Relaxed structures from a DFT study of the reaction SiH4(g) → SiH3* + H* (dissociative adsorption) at neighbouring atoms of two dimers in one row (bare Si and bare Si) on clean Si(001)-2×1

They can include metastable forms and reference structures, such as a clean host or a free molecule. Learned potentials proposed many of the starting structures, and made any amorphous part.

A slab (H36Si113), relaxed in r2SCAN+rVV10 with the first 64 atoms held:
149
Lattice="15.3748 0 0 0 15.3748 0 0 0 25" pbc="T T F"
H 1.922 0.789 6
H 5.766 0.789 6
H 9.609 0.789 6
H 13.453 0.789 6
H 1.922 3.055 6
H 5.766 3.055 6
H 9.609 3.055 6
H 13.453 3.055 6
H 1.922 4.633 6
H 5.766 4.633 6
H 9.609 4.633 6
H 13.453 4.633 6
H 1.922 6.899 6
H 5.766 6.899 6
H 9.609 6.899 6
H 13.453 6.899 6
H 1.922 8.476 6
H 5.766 8.476 6
H 9.609 8.476 6
H 13.453 8.476 6
H 1.922 10.742 6
H 5.766 10.742 6
H 9.609 10.742 6
H 13.453 10.742 6
H 1.922 12.32 6
H 5.766 12.32 6
H 9.609 12.32 6
H 13.453 12.32 6
H 1.922 14.586 6
H 5.766 14.586 6
H 9.609 14.586 6
H 13.453 14.586 6
Si 1.922 1.922 6.968
Si 5.766 1.922 6.968
Si 9.609 1.922 6.968
Si 13.453 1.922 6.968
Si 1.922 5.766 6.968
Si 5.766 5.766 6.968
Si 9.609 5.766 6.968
Si 13.453 5.766 6.968
Si 1.922 9.609 6.968
Si 5.766 9.609 6.968
Si 9.609 9.609 6.968
Si 13.453 9.609 6.968
Si 1.922 13.453 6.968
Si 5.766 13.453 6.968
Si 9.609 13.453 6.968
Si 13.453 13.453 6.968
Si 0 1.922 8.327
Si 3.844 1.922 8.327
Si 7.687 1.922 8.327
Si 11.531 1.922 8.327
Si 0 5.766 8.327
Si 3.844 5.766 8.327
Si 7.687 5.766 8.327
Si 11.531 5.766 8.327
Si 0 9.609 8.327
Si 3.844 9.609 8.327
Si 7.687 9.609 8.327
Si 11.531 9.609 8.327
Si 0 13.453 8.327
Si 3.844 13.453 8.327
Si 7.687 13.453 8.327
Si 11.531 13.453 8.327
Si 3.864 0 9.69
Si 7.625 0 9.683
Si 11.546 0 9.685
Si 15.313 0 9.681
Si 3.903 3.842 9.68
Si 7.67 3.841 9.684
Si 11.587 3.844 9.687
Si 15.349 3.845 9.688
Si 3.86 7.687 9.685
Si 7.637 7.687 9.679
Si 11.562 7.687 9.677
Si 15.312 7.687 9.681
Si 3.903 11.533 9.68
Si 7.67 11.534 9.684
Si 11.587 11.531 9.687
Si 15.35 11.53 9.688
Si 1.891 0 10.942
Si 9.578 0 10.942
Si 1.949 3.843 10.937
Si 1.891 7.687 10.943
Si 9.598 7.687 10.93
Si 1.949 11.531 10.937
Si 9.63 3.838 10.951
Si 9.63 11.536 10.951
Si 13.426 0 11.137
Si 5.791 3.832 11.135
Si 5.747 7.687 11.129
Si 13.433 7.687 11.145
Si 5.791 11.542 11.135
Si 5.743 0 11.15
Si 13.472 3.854 11.151
Si 13.472 11.52 11.151
Si 1.924 1.924 12.267
Si 9.613 1.915 12.277
Si 1.92 5.762 12.266
Si 9.675 5.771 12.255
Si 1.92 9.612 12.267
Si 9.675 9.604 12.255
Si 1.925 13.45 12.267
Si 9.612 13.46 12.278
Si 13.456 1.922 12.543
Si 5.75 5.762 12.528
Si 5.75 9.612 12.528
Si 13.457 13.453 12.543
Si 5.773 1.921 12.565
Si 13.431 5.775 12.566
Si 13.431 9.599 12.567
Si 5.773 13.453 12.564
Si 7.8 5.763 13.739
Si 7.8 9.61 13.738
Si 0.106 1.817 13.799
Si 7.804 1.799 13.824
Si 3.737 2.03 13.807
Si 11.437 2.022 13.804
Si 3.736 5.653 13.8
Si 11.403 5.793 13.833
Si 0.099 5.873 13.798
Si 0.099 9.5 13.799
Si 11.404 9.581 13.832
Si 3.735 9.724 13.802
Si 3.737 13.347 13.808
Si 11.437 13.354 13.804
Si 0.106 13.555 13.799
Si 7.803 13.575 13.825
Si 2.842 0.001 14.536
Si 10.555 0 14.549
Si 0.986 3.847 14.538
Si 8.762 3.796 14.533
Si 2.859 7.688 14.526
Si 0.986 11.525 14.539
Si 8.759 11.577 14.533
Si 8.798 7.687 14.64
Si 10.963 3.881 15.204
Si 0.642 7.686 15.249
Si 10.962 11.494 15.2
Si 0.618 -0.001 15.256
Si 8.331 0 15.288
Si 3.214 3.845 15.268
Si 11.047 7.687 15.253
Si 3.214 11.532 15.269
H 7.9 7.686 16.432
H 5.806 6.476 16.459
H 5.822 8.922 16.48
Si 6.474 7.69 16.978
H 6.587 7.677 18.452

A slab (H36Si113), relaxed in r2SCAN+rVV10 with the first 64 atoms held:
149
Lattice="15.3748 0 0 0 15.3748 0 0 0 25" pbc="T T F"
H 1.922 0.789 6
H 5.766 0.789 6
H 9.609 0.789 6
H 13.453 0.789 6
H 1.922 3.055 6
H 5.766 3.055 6
H 9.609 3.055 6
H 13.453 3.055 6
H 1.922 4.633 6
H 5.766 4.633 6
H 9.609 4.633 6
H 13.453 4.633 6
H 1.922 6.899 6
H 5.766 6.899 6
H 9.609 6.899 6
H 13.453 6.899 6
H 1.922 8.476 6
H 5.766 8.476 6
H 9.609 8.476 6
H 13.453 8.476 6
H 1.922 10.742 6
H 5.766 10.742 6
H 9.609 10.742 6
H 13.453 10.742 6
H 1.922 12.32 6
H 5.766 12.32 6
H 9.609 12.32 6
H 13.453 12.32 6
H 1.922 14.586 6
H 5.766 14.586 6
H 9.609 14.586 6
H 13.453 14.586 6
Si 1.922 1.922 6.968
Si 5.766 1.922 6.968
Si 9.609 1.922 6.968
Si 13.453 1.922 6.968
Si 1.922 5.766 6.968
Si 5.766 5.766 6.968
Si 9.609 5.766 6.968
Si 13.453 5.766 6.968
Si 1.922 9.609 6.968
Si 5.766 9.609 6.968
Si 9.609 9.609 6.968
Si 13.453 9.609 6.968
Si 1.922 13.453 6.968
Si 5.766 13.453 6.968
Si 9.609 13.453 6.968
Si 13.453 13.453 6.968
Si 0 1.922 8.327
Si 3.844 1.922 8.327
Si 7.687 1.922 8.327
Si 11.531 1.922 8.327
Si 0 5.766 8.327
Si 3.844 5.766 8.327
Si 7.687 5.766 8.327
Si 11.531 5.766 8.327
Si 0 9.609 8.327
Si 3.844 9.609 8.327
Si 7.687 9.609 8.327
Si 11.531 9.609 8.327
Si 0 13.453 8.327
Si 3.844 13.453 8.327
Si 7.687 13.453 8.327
Si 11.531 13.453 8.327
Si 3.862 -0.001 9.686
Si 7.626 -0.001 9.684
Si 11.548 0.002 9.683
Si 15.31 0 9.683
Si 3.909 3.844 9.681
Si 7.672 3.844 9.685
Si 11.592 3.844 9.684
Si 15.356 3.844 9.686
Si 3.861 7.688 9.687
Si 7.626 7.689 9.684
Si 11.547 7.685 9.684
Si 15.31 7.687 9.683
Si 3.908 11.531 9.68
Si 7.672 11.531 9.683
Si 11.597 11.531 9.678
Si 15.357 11.531 9.685
Si 1.89 -0.001 10.941
Si 9.583 0.001 10.942
Si 1.954 3.844 10.937
Si 9.637 3.844 10.946
Si 1.89 7.689 10.942
Si 9.582 7.688 10.944
Si 1.953 11.531 10.937
Si 9.643 11.531 10.933
Si 13.422 0.002 11.141
Si 5.795 3.844 11.141
Si 13.478 3.844 11.145
Si 5.739 7.69 11.144
Si 13.422 7.685 11.141
Si 5.793 11.531 11.138
Si 13.48 11.531 11.14
Si 5.739 15.372 11.143
Si 1.922 1.923 12.266
Si 9.605 1.921 12.272
Si 1.922 5.764 12.267
Si 9.605 5.766 12.273
Si 1.919 9.613 12.269
Si 9.613 9.611 12.259
Si 1.919 13.45 12.268
Si 9.615 13.453 12.256
Si 5.767 1.92 12.548
Si 5.767 5.767 12.548
Si 13.438 9.608 12.546
Si 13.439 13.455 12.545
Si 13.447 1.923 12.555
Si 13.447 5.764 12.555
Si 5.77 9.615 12.552
Si 5.77 13.448 12.551
Si 0.107 1.819 13.802
Si 7.789 1.808 13.808
Si 3.74 2.031 13.799
Si 11.417 2.025 13.809
Si 3.74 5.658 13.8
Si 11.417 5.662 13.81
Si 0.106 5.866 13.803
Si 7.788 5.878 13.809
Si 0.092 9.498 13.794
Si 7.816 9.52 13.777
Si 3.737 9.719 13.803
Si 11.416 9.732 13.806
Si 3.737 13.345 13.801
Si 11.416 13.33 13.804
Si 7.819 13.542 13.772
Si 0.093 13.564 13.794
Si 2.856 0.002 14.532
Si 1.004 3.843 14.538
Si 8.662 3.843 14.542
Si 2.857 7.687 14.533
Si 10.536 7.7 14.529
Si 0.955 11.531 14.526
Si 10.536 15.361 14.528
Si 8.629 11.532 14.689
Si 0.633 7.687 15.249
Si 8.313 7.709 15.245
Si 8.311 15.351 15.244
Si 0.632 0 15.252
Si 3.229 3.844 15.265
Si 10.884 3.843 15.258
Si 3.175 11.533 15.251
Si 10.945 11.532 15.317
H 5.944 12.758 16.229
H 5.971 10.272 16.319
H 8.025 11.542 16.394
Si 6.524 11.541 16.823
H 6.59 11.595 18.3

A slab (H38Si113), relaxed in r2SCAN+rVV10 with the first 64 atoms held:
151
Lattice="15.3748 0 0 0 15.3748 0 0 0 25" pbc="T T F"
H 1.922 0.789 6
H 5.766 0.789 6
H 9.609 0.789 6
H 13.453 0.789 6
H 1.922 3.055 6
H 5.766 3.055 6
H 9.609 3.055 6
H 13.453 3.055 6
H 1.922 4.633 6
H 5.766 4.633 6
H 9.609 4.633 6
H 13.453 4.633 6
H 1.922 6.899 6
H 5.766 6.899 6
H 9.609 6.899 6
H 13.453 6.899 6
H 1.922 8.476 6
H 5.766 8.476 6
H 9.609 8.476 6
H 13.453 8.476 6
H 1.922 10.742 6
H 5.766 10.742 6
H 9.609 10.742 6
H 13.453 10.742 6
H 1.922 12.32 6
H 5.766 12.32 6
H 9.609 12.32 6
H 13.453 12.32 6
H 1.922 14.586 6
H 5.766 14.586 6
H 9.609 14.586 6
H 13.453 14.586 6
Si 1.922 1.922 6.968
Si 5.766 1.922 6.968
Si 9.609 1.922 6.968
Si 13.453 1.922 6.968
Si 1.922 5.766 6.968
Si 5.766 5.766 6.968
Si 9.609 5.766 6.968
Si 13.453 5.766 6.968
Si 1.922 9.609 6.968
Si 5.766 9.609 6.968
Si 9.609 9.609 6.968
Si 13.453 9.609 6.968
Si 1.922 13.453 6.968
Si 5.766 13.453 6.968
Si 9.609 13.453 6.968
Si 13.453 13.453 6.968
Si 0 1.922 8.327
Si 3.844 1.922 8.327
Si 7.687 1.922 8.327
Si 11.531 1.922 8.327
Si 0 5.766 8.327
Si 3.844 5.766 8.327
Si 7.687 5.766 8.327
Si 11.531 5.766 8.327
Si 0 9.609 8.327
Si 3.844 9.609 8.327
Si 7.687 9.609 8.327
Si 11.531 9.609 8.327
Si 0 13.453 8.327
Si 3.844 13.453 8.327
Si 7.687 13.453 8.327
Si 11.531 13.453 8.327
Si 3.866 0 9.688
Si 7.63 -0.001 9.688
Si 11.545 0.001 9.687
Si 15.315 0.002 9.678
Si 3.903 3.842 9.679
Si 7.673 3.842 9.686
Si 11.59 3.844 9.686
Si 15.354 3.844 9.688
Si 3.862 7.687 9.685
Si 7.634 7.69 9.685
Si 11.555 7.688 9.681
Si 15.315 7.686 9.679
Si 3.903 11.532 9.679
Si 7.663 11.531 9.681
Si 11.584 11.53 9.683
Si 15.355 11.531 9.685
Si 1.893 0.001 10.938
Si 1.951 3.844 10.94
Si 1.892 7.686 10.941
Si 9.594 7.698 10.942
Si 1.95 11.532 10.94
Si 9.626 11.522 10.94
Si 9.636 3.846 10.953
Si 9.584 15.37 10.958
Si 13.429 0.009 11.132
Si 5.789 3.835 11.134
Si 13.476 3.848 11.147
Si 5.743 7.69 11.137
Si 13.433 7.682 11.136
Si 5.785 11.536 11.138
Si 13.474 11.529 11.136
Si 5.743 15.371 11.149
Si 1.92 1.922 12.266
Si 9.611 1.923 12.288
Si 1.919 5.764 12.27
Si 9.644 5.776 12.255
Si 1.92 9.609 12.266
Si 9.611 9.611 12.266
Si 9.577 13.438 12.262
Si 1.921 13.454 12.266
Si 5.75 5.759 12.531
Si 5.76 9.612 12.542
Si 13.455 9.605 12.539
Si 13.466 13.46 12.528
Si 5.766 1.922 12.557
Si 13.453 1.923 12.553
Si 13.442 5.768 12.558
Si 5.774 13.451 12.56
Si 7.796 5.801 13.741
Si 0.107 1.814 13.803
Si 7.79 1.811 13.824
Si 3.734 2.029 13.803
Si 11.432 2.039 13.824
Si 3.734 5.657 13.804
Si 11.404 5.717 13.802
Si 0.1 5.871 13.803
Si 0.103 9.499 13.798
Si 7.803 9.609 13.762
Si 11.417 9.609 13.77
Si 3.736 9.719 13.8
Si 3.737 13.345 13.799
Si 11.428 13.42 13.75
Si 7.812 13.501 13.805
Si 0.106 13.564 13.801
Si 10.503 0.032 14.545
Si 0.988 3.844 14.539
Si 8.722 3.818 14.547
Si 2.853 7.689 14.538
Si 0.982 11.53 14.533
Si 2.849 15.373 14.536
Si 8.425 7.694 15
Si 10.834 7.676 14.99
Si 8.381 11.539 14.989
Si 10.787 11.525 14.996
Si 10.937 3.875 15.243
Si 8.291 15.347 15.239
Si 0.625 0.001 15.266
Si 3.212 3.843 15.263
Si 0.625 7.686 15.258
Si 3.205 11.533 15.256
H 11.357 7.694 16.387
H 7.862 11.518 16.388
H 11.356 11.555 16.375
H 5.91 7.627 16.87
Si 7.382 7.599 17.09
H 7.739 6.335 17.785
H 7.764 8.753 17.943

A slab (H36Si113), relaxed in r2SCAN+rVV10 with the first 64 atoms held:
149
Lattice="15.3748 0 0 0 15.3748 0 0 0 25" pbc="T T F"
H 1.922 0.789 6
H 5.766 0.789 6
H 9.609 0.789 6
H 13.453 0.789 6
H 1.922 3.055 6
H 5.766 3.055 6
H 9.609 3.055 6
H 13.453 3.055 6
H 1.922 4.633 6
H 5.766 4.633 6
H 9.609 4.633 6
H 13.453 4.633 6
H 1.922 6.899 6
H 5.766 6.899 6
H 9.609 6.899 6
H 13.453 6.899 6
H 1.922 8.476 6
H 5.766 8.476 6
H 9.609 8.476 6
H 13.453 8.476 6
H 1.922 10.742 6
H 5.766 10.742 6
H 9.609 10.742 6
H 13.453 10.742 6
H 1.922 12.32 6
H 5.766 12.32 6
H 9.609 12.32 6
H 13.453 12.32 6
H 1.922 14.586 6
H 5.766 14.586 6
H 9.609 14.586 6
H 13.453 14.586 6
Si 1.922 1.922 6.968
Si 5.766 1.922 6.968
Si 9.609 1.922 6.968
Si 13.453 1.922 6.968
Si 1.922 5.766 6.968
Si 5.766 5.766 6.968
Si 9.609 5.766 6.968
Si 13.453 5.766 6.968
Si 1.922 9.609 6.968
Si 5.766 9.609 6.968
Si 9.609 9.609 6.968
Si 13.453 9.609 6.968
Si 1.922 13.453 6.968
Si 5.766 13.453 6.968
Si 9.609 13.453 6.968
Si 13.453 13.453 6.968
Si 0 1.922 8.327
Si 3.844 1.922 8.327
Si 7.687 1.922 8.327
Si 11.531 1.922 8.327
Si 0 5.766 8.327
Si 3.844 5.766 8.327
Si 7.687 5.766 8.327
Si 11.531 5.766 8.327
Si 0 9.609 8.327
Si 3.844 9.609 8.327
Si 7.687 9.609 8.327
Si 11.531 9.609 8.327
Si 0 13.453 8.327
Si 3.844 13.453 8.327
Si 7.687 13.453 8.327
Si 11.531 13.453 8.327
Si 3.864 0 9.685
Si 7.629 -0.001 9.685
Si 11.544 0.001 9.687
Si 15.315 0.002 9.679
Si 3.901 3.841 9.677
Si 7.67 3.843 9.684
Si 11.588 3.844 9.687
Si 15.353 3.843 9.687
Si 3.863 7.687 9.683
Si 7.64 7.691 9.688
Si 11.555 7.689 9.683
Si 15.316 7.686 9.679
Si 3.904 11.532 9.678
Si 7.667 11.531 9.684
Si 11.583 11.529 9.686
Si 15.357 11.531 9.685
Si 1.893 0 10.938
Si 1.95 3.843 10.939
Si 1.894 7.686 10.939
Si 1.952 11.532 10.939
Si 9.632 3.848 10.952
Si 9.599 7.703 10.953
Si 9.629 11.528 10.953
Si 9.581 15.372 10.954
Si 13.429 0.009 11.132
Si 5.786 3.834 11.129
Si 13.476 3.845 11.147
Si 5.743 7.689 11.134
Si 13.434 7.68 11.136
Si 5.785 11.537 11.135
Si 13.476 11.529 11.136
Si 5.74 15.371 11.144
Si 1.924 1.921 12.265
Si 9.605 1.924 12.281
Si 1.922 5.764 12.267
Si 9.641 5.777 12.262
Si 1.924 9.609 12.265
Si 9.607 9.617 12.288
Si 9.573 13.447 12.271
Si 1.925 13.454 12.267
Si 5.747 5.756 12.523
Si 5.756 9.612 12.536
Si 13.47 9.604 12.538
Si 13.473 13.461 12.529
Si 5.764 1.921 12.55
Si 13.451 1.92 12.555
Si 13.449 5.764 12.557
Si 5.772 13.453 12.555
Si 7.785 5.799 13.739
Si 0.11 1.812 13.802
Si 7.784 1.806 13.818
Si 3.737 2.027 13.804
Si 11.423 2.028 13.815
Si 3.737 5.654 13.802
Si 11.414 5.693 13.801
Si 0.107 5.87 13.802
Si 0.113 9.495 13.802
Si 7.786 9.611 13.768
Si 11.445 9.609 13.78
Si 3.737 9.719 13.799
Si 3.741 13.345 13.8
Si 11.439 13.424 13.759
Si 7.801 13.509 13.804
Si 0.112 13.562 13.803
Si 10.491 0.024 14.543
Si 0.995 3.842 14.535
Si 8.707 3.814 14.539
Si 2.859 7.687 14.535
Si 0.991 11.528 14.535
Si 2.854 15.372 14.537
Si 10.807 7.666 14.914
Si 10.759 11.527 14.943
Si 8.413 7.693 14.995
Si 8.36 11.545 14.984
Si 10.92 3.859 15.24
Si 8.276 15.35 15.246
Si 0.629 0.001 15.265
Si 3.219 3.841 15.265
Si 0.635 7.682 15.263
Si 3.214 11.532 15.26
H 7.853 11.53 16.387
H 5.966 7.604 16.958
Si 7.447 7.585 17.119
H 7.841 6.32 17.79
H 7.855 8.739 17.959
